Monoclinic Hg3BiI3 from first principles

This crystal was modelled from Hg3AsI3 (Pm; itself a constructed crystal) by replacing As by Bi.

How was it computed?
VASP relaxed the cell in r2SCAN, with PBE PAW potentials (I, Hg, Bi_d), a 450 eV cutoff, Gaussian smearing of 0.02 eV. That geometry also served for the hybrid HSE12 (VASP). A copy was also relaxed with PBEsol (VASP) and the machine-learned potential PET-OMAD-S.

Computing times, on virtual CPUs of a shared Intel Xeon server
Method | k-points | One run
r2SCAN (VASP) | 3×5×3 | 3.2 min on 1 CPU
PBEsol (VASP) | 3×5×3 | 98 s on 1 CPU
mBJ (VASP) | 3×5×3 | 2.6 min on 1 CPU
TASK (VASP) | 3×5×3 | 3 min on 1 CPU
HSE06 (VASP) | 2×4×2 | 3.9 min on 8 CPUs
HSE12 (VASP) | 2×4×2 | 3.4 min on 8 CPUs
PET-OMAD-S | n/a | under 1 s on 1 CPU
One run is the wall time to compute the 7-atom cell from scratch, at fixed geometry with those k-points, plus any analysis of its bands, orbitals and charges, which differs between methods. Semilocal runs correct the energies, forces and stresses of HSE06 (VASP) and HSE12 (VASP) for a coarse k-mesh, and a single run's time leaves them out.

A machine-learned potential finds that this structure, once disturbed, distorts and gains at least 18 meV per atom. Spin-orbit coupling is left out of the properties listed below, though the crystal holds Bi, Hg and I. The formation energy's elemental references include the I2 molecule. HSE12 is a refit of the screened hybrid HSE06, with more exact exchange.

Where are the atoms?
The crystal is monoclinic (Pm). Its primitive cell in extended XYZ format, in Å:
7
Lattice="7.5518 0 0.8228 0 5.1186 0 0.8056 0 7.492" pbc="T T T"
Bi 6.224 0 3.185
I 3.696 0 6.36
I 7.315 2.559 7.104
I 2.387 2.559 2.535
Hg 0.477 0 0.272
Hg 4.019 0 1.484
Hg 6.921 2.559 4.27

What does the calculation predict?
Property | Method and value
Band gap (eV) | r2SCAN gives 0.00, HSE12 gives 0.28, PBEsol gives 0.00
Formation energy (eV/atom) | r2SCAN gives −0.315, PBEsol gives −0.281, PET-OMAD-S gives −0.258
Volume per atom (Å³) | r2SCAN gives 40.89, PBEsol gives 38.90, PET-OMAD-S gives 38.74
Highest TO phonon at Γ (cm⁻¹) | PBEsol gives 155, PET-OMAD-S gives 155

It has no band gap in r2SCAN.

What is known of its stability?
At 0 K, r2SCAN finds a vibration that is very soft or unstable.